Relaxed structures: Fm-3m TiN(100) on R-3m KErS2(10-14)

12 cells of TiN(100) on 3 of KErS2(10-14), with [011] along [20-2-1]; the film is strained by −0.3% and −4.2% in the plane and +0.9% along its normal. The learned potential PET-MAD placed the film on the substrate, for up to three pairs of terminations. DFT then relaxed up to 6 Å on each side of the interface, with the rest of the substrate held and the rest of the film rigid, and the same atoms of each slab alone.

The interface (21 Er, 21 K, 72 N, 42 S and 72 Ti atoms), relaxed in r2SCAN+rVV10:
228
Lattice="0 8.597 0 -11.9386 0 0 0 0 44.8" pbc="T T F"
K -11.933 6.032 6.756
K -7.953 6.032 6.756
K -3.974 6.032 6.756
S -9.946 8.497 6.752
S -5.966 8.497 6.752
S -1.987 8.497 6.752
Er -7.959 1.643 7.145
Er -3.979 1.643 7.145
Er 0 1.643 7.145
S -9.947 3.563 7.11
S -5.967 3.563 7.11
S -1.988 3.563 7.11
S -7.958 1.759 9.794
S -3.979 1.759 9.794
S 0.001 1.759 9.794
Er -9.949 3.681 9.862
Er -5.97 3.681 9.862
Er -1.99 3.681 9.862
K -9.947 7.913 9.864
K -5.967 7.913 9.864
K -1.988 7.913 9.864
S -7.959 5.531 10.039
S -3.98 5.531 10.039
S 0 5.531 10.039
S -9.949 3.672 12.644
S -5.969 3.672 12.644
S -1.99 3.672 12.644
K -7.959 1.228 12.83
K -3.979 1.228 12.83
K 0 1.228 12.83
Er -7.959 5.527 12.83
Er -3.979 5.527 12.83
Er 0 5.527 12.83
S -9.949 7.382 13.016
S -5.969 7.382 13.016
S -1.99 7.382 13.016
S -7.959 5.514 15.557
S -3.979 5.514 15.557
S 0 5.514 15.557
K -9.949 3.071 15.743
K -5.969 3.071 15.743
K -1.99 3.071 15.743
Er -9.949 7.369 15.743
Er -5.969 7.369 15.743
Er -1.99 7.369 15.743
S -7.959 0.627 15.929
S -3.979 0.627 15.929
S 0 0.627 15.929
S -9.949 7.356 18.47
S -5.969 7.356 18.47
S -1.99 7.356 18.47
Er -7.959 0.614 18.656
Er -3.979 0.614 18.656
Er 0 0.614 18.656
K -7.959 4.913 18.656
K -3.979 4.913 18.656
K 0 4.913 18.656
S -9.949 2.469 18.842
S -5.969 2.469 18.842
S -1.99 2.469 18.842
S -7.952 0.62 21.389
S -3.987 0.62 21.389
S 0 0.633 21.403
K -5.97 6.762 21.539
Er -9.915 2.477 21.587
Er -5.97 2.494 21.578
Er -2.024 2.477 21.588
K -9.921 6.776 21.566
K -2.019 6.776 21.567
S -7.943 4.321 21.738
S -3.998 4.321 21.74
S 0 4.336 21.734
K -7.938 0.069 24.441
K -4.003 0.07 24.441
S -9.919 2.544 24.35
S -5.972 2.485 24.372
S -2.02 2.546 24.35
Er -11.937 4.393 24.355
K 0 0.079 24.454
Er -7.889 4.387 24.517
Er -4.055 4.387 24.517
S -9.876 6.16 24.628
S -5.972 6.235 24.559
S -2.063 6.157 24.631
N -7.535 4.373 26.952
N -4.428 4.372 26.955
Ti -5.981 5.856 27.143
N -7.5 1.49 27.231
N -4.463 1.49 27.233
Ti -5.981 2.903 27.192
N -7.507 7.271 27.243
N -4.457 7.271 27.245
N -10.485 1.487 27.323
N -1.48 1.487 27.325
Ti -9.03 2.913 27.335
Ti -2.935 2.913 27.34
N -10.509 4.37 27.26
N -1.458 4.37 27.267
Ti -9.049 5.847 27.279
Ti -2.916 5.847 27.285
Ti -5.982 0.08 27.446
N -10.495 7.284 27.359
N -1.471 7.284 27.362
Ti -8.983 0.082 27.501
Ti -2.982 0.082 27.503
Ti -0.014 2.923 27.473
Ti -0.015 5.839 27.466
Ti -0.013 0.085 27.562
N -5.983 2.96 29.321
Ti -7.463 4.388 29.258
Ti -4.502 4.389 29.262
N -5.983 5.805 29.326
N -5.983 0.08 29.407
Ti -7.467 1.546 29.42
Ti -4.499 1.545 29.422
N -8.956 2.957 29.378
N -3.009 2.957 29.381
N -0.013 2.955 29.443
Ti -10.439 4.385 29.435
Ti -1.525 4.384 29.437
N -8.958 5.806 29.379
N -3.007 5.807 29.381
N -0.013 5.808 29.445
Ti -7.468 7.207 29.413
Ti -4.497 7.207 29.414
N -8.952 0.081 29.451
N -3.013 0.082 29.453
N -0.013 0.082 29.501
Ti -10.448 1.527 29.504
Ti -1.516 1.527 29.505
Ti -10.445 7.232 29.498
Ti -1.52 7.232 29.5
Ti -8.957 0.084 31.526
Ti -5.982 0.084 31.5
Ti -3.007 0.084 31.528
Ti -8.953 2.955 31.502
Ti -5.982 2.956 31.487
Ti -3.011 2.955 31.503
Ti -0.013 2.951 31.532
N -7.468 4.382 31.515
N -4.496 4.382 31.515
Ti -8.954 5.808 31.51
Ti -5.982 5.807 31.495
Ti -3.01 5.808 31.511
Ti -0.013 5.813 31.53
Ti -0.013 0.085 31.555
N -10.453 1.521 31.6
N -7.467 1.522 31.562
N -4.497 1.522 31.563
N -1.511 1.52 31.601
N -10.453 4.382 31.572
N -1.511 4.382 31.573
N -10.453 7.244 31.6
N -7.468 7.241 31.561
N -4.497 7.241 31.562
N -1.511 7.244 31.601
N -8.966 0.083 33.664
N -5.981 0.083 33.664
N -2.996 0.083 33.664
N -0.012 0.083 33.664
Ti -10.459 1.517 33.696
Ti -7.474 1.517 33.696
Ti -4.49 1.517 33.696
Ti -1.505 1.517 33.696
N -8.966 2.949 33.664
N -5.981 2.949 33.664
N -2.996 2.949 33.664
N -0.012 2.949 33.664
Ti -10.459 4.383 33.696
Ti -7.474 4.383 33.696
Ti -4.49 4.383 33.696
Ti -1.505 4.383 33.696
N -8.966 5.814 33.664
N -5.981 5.814 33.664
N -2.996 5.814 33.664
N -0.012 5.814 33.664
Ti -10.459 7.249 33.696
Ti -7.474 7.249 33.696
Ti -4.49 7.249 33.696
Ti -1.505 7.249 33.696
Ti -8.969 0.083 35.787
Ti -5.985 0.083 35.787
Ti -3 0.083 35.787
Ti -0.015 0.083 35.787
N -10.46 1.516 35.809
N -7.475 1.516 35.809
N -4.49 1.516 35.809
N -1.506 1.516 35.809
Ti -8.969 2.949 35.787
Ti -5.985 2.949 35.787
Ti -3 2.949 35.787
Ti -0.015 2.949 35.787
N -10.46 4.381 35.809
N -7.475 4.381 35.809
N -4.49 4.381 35.809
N -1.506 4.381 35.809
Ti -8.969 5.814 35.787
Ti -5.985 5.814 35.787
Ti -3 5.814 35.787
Ti -0.015 5.814 35.787
N -10.46 7.247 35.809
N -7.475 7.247 35.809
N -4.49 7.247 35.809
N -1.506 7.247 35.809
Ti -10.459 1.516 37.812
Ti -7.474 1.516 37.812
Ti -4.49 1.516 37.812
Ti -1.505 1.516 37.812
Ti -10.459 4.381 37.812
Ti -7.474 4.381 37.812
Ti -4.49 4.381 37.812
Ti -1.505 4.381 37.812
Ti -10.459 7.247 37.812
Ti -7.474 7.247 37.812
Ti -4.49 7.247 37.812
Ti -1.505 7.247 37.812
N -8.966 0.084 38.019
N -5.982 0.084 38.019
N -2.997 0.084 38.019
N -0.012 0.084 38.019
N -8.966 2.95 38.019
N -5.982 2.95 38.019
N -2.997 2.95 38.019
N -0.012 2.95 38.019
N -8.966 5.815 38.019
N -5.982 5.815 38.019
N -2.997 5.815 38.019
N -0.012 5.815 38.019

The strained slab of Fm-3m TiN(100) alone (72 N and 72 Ti atoms), relaxed in r2SCAN+rVV10:
144
Lattice="0 8.597 0 -11.9386 0 0 0 0 24" pbc="T T F"
N -10.457 1.53 6.611
N -7.473 1.53 6.611
N -4.488 1.53 6.611
N -1.503 1.53 6.611
N -10.457 4.395 6.611
N -7.473 4.395 6.611
N -4.488 4.395 6.611
N -1.503 4.395 6.611
N -10.457 7.261 6.611
N -7.473 7.261 6.611
N -4.488 7.261 6.611
N -1.503 7.261 6.611
Ti -8.965 0.097 6.803
Ti -5.98 0.097 6.802
Ti -2.996 0.097 6.803
Ti -0.011 0.097 6.803
Ti -8.965 2.962 6.802
Ti -5.98 2.962 6.802
Ti -2.996 2.962 6.802
Ti -0.011 2.962 6.803
Ti -8.965 5.828 6.803
Ti -5.98 5.828 6.802
Ti -2.996 5.828 6.803
Ti -0.011 5.828 6.803
N -8.965 0.097 8.791
N -5.98 0.097 8.791
N -2.996 0.097 8.791
N -0.011 0.097 8.791
Ti -10.457 1.53 8.837
Ti -7.472 1.53 8.837
Ti -4.488 1.53 8.837
Ti -1.503 1.53 8.837
N -8.965 2.962 8.791
N -5.98 2.962 8.791
N -2.996 2.962 8.791
N -0.011 2.962 8.791
Ti -10.457 4.395 8.837
Ti -7.473 4.395 8.837
Ti -4.488 4.395 8.837
Ti -1.503 4.395 8.837
N -8.965 5.828 8.791
N -5.98 5.828 8.791
N -2.996 5.828 8.791
N -0.011 5.828 8.791
Ti -10.457 7.261 8.837
Ti -7.472 7.261 8.837
Ti -4.488 7.261 8.837
Ti -1.503 7.261 8.837
Ti -8.964 0.097 10.888
Ti -5.98 0.097 10.888
Ti -2.995 0.097 10.889
Ti -0.011 0.097 10.889
Ti -8.964 2.963 10.888
Ti -5.98 2.963 10.888
Ti -2.995 2.963 10.888
Ti -0.011 2.963 10.888
Ti -8.964 5.828 10.888
Ti -5.98 5.828 10.888
Ti -2.995 5.828 10.888
Ti -0.011 5.828 10.888
N -10.457 1.53 10.964
N -7.472 1.53 10.964
N -4.487 1.53 10.964
N -1.503 1.53 10.964
N -10.457 4.395 10.964
N -7.472 4.395 10.964
N -4.487 4.395 10.964
N -1.503 4.395 10.964
N -10.457 7.261 10.964
N -7.472 7.261 10.964
N -4.487 7.261 10.964
N -1.503 7.261 10.964
N -8.964 0.096 13.052
N -5.979 0.096 13.052
N -2.995 0.096 13.052
N -0.01 0.096 13.052
Ti -10.457 1.53 13.084
Ti -7.473 1.53 13.084
Ti -4.488 1.53 13.084
Ti -1.503 1.53 13.084
N -8.964 2.962 13.052
N -5.979 2.962 13.052
N -2.995 2.962 13.052
N -0.01 2.962 13.052
Ti -10.457 4.396 13.084
Ti -7.473 4.396 13.084
Ti -4.488 4.396 13.084
Ti -1.503 4.396 13.084
N -8.964 5.828 13.052
N -5.979 5.828 13.052
N -2.995 5.828 13.052
N -0.01 5.828 13.052
Ti -10.457 7.262 13.084
Ti -7.473 7.262 13.084
Ti -4.488 7.262 13.084
Ti -1.503 7.262 13.084
Ti -8.967 0.096 15.175
Ti -5.983 0.096 15.175
Ti -2.998 0.096 15.175
Ti -0.013 0.096 15.175
N -10.458 1.529 15.197
N -7.473 1.529 15.197
N -4.488 1.529 15.197
N -1.504 1.529 15.197
Ti -8.967 2.962 15.175
Ti -5.983 2.962 15.175
Ti -2.998 2.962 15.175
Ti -0.013 2.962 15.175
N -10.458 4.394 15.197
N -7.473 4.394 15.197
N -4.488 4.394 15.197
N -1.504 4.394 15.197
Ti -8.967 5.827 15.175
Ti -5.983 5.827 15.175
Ti -2.998 5.827 15.175
Ti -0.013 5.827 15.175
N -10.458 7.26 15.197
N -7.473 7.26 15.197
N -4.488 7.26 15.197
N -1.504 7.26 15.197
Ti -10.457 1.529 17.2
Ti -7.473 1.529 17.2
Ti -4.488 1.529 17.2
Ti -1.503 1.529 17.2
Ti -10.457 4.394 17.2
Ti -7.473 4.394 17.2
Ti -4.488 4.394 17.2
Ti -1.503 4.394 17.2
Ti -10.457 7.26 17.2
Ti -7.473 7.26 17.2
Ti -4.488 7.26 17.2
Ti -1.503 7.26 17.2
N -8.964 0.097 17.407
N -5.98 0.097 17.407
N -2.995 0.097 17.407
N -0.01 0.097 17.407
N -8.964 2.963 17.407
N -5.98 2.963 17.407
N -2.995 2.963 17.407
N -0.01 2.963 17.407
N -8.964 5.829 17.407
N -5.98 5.829 17.407
N -2.995 5.829 17.407
N -0.01 5.829 17.407
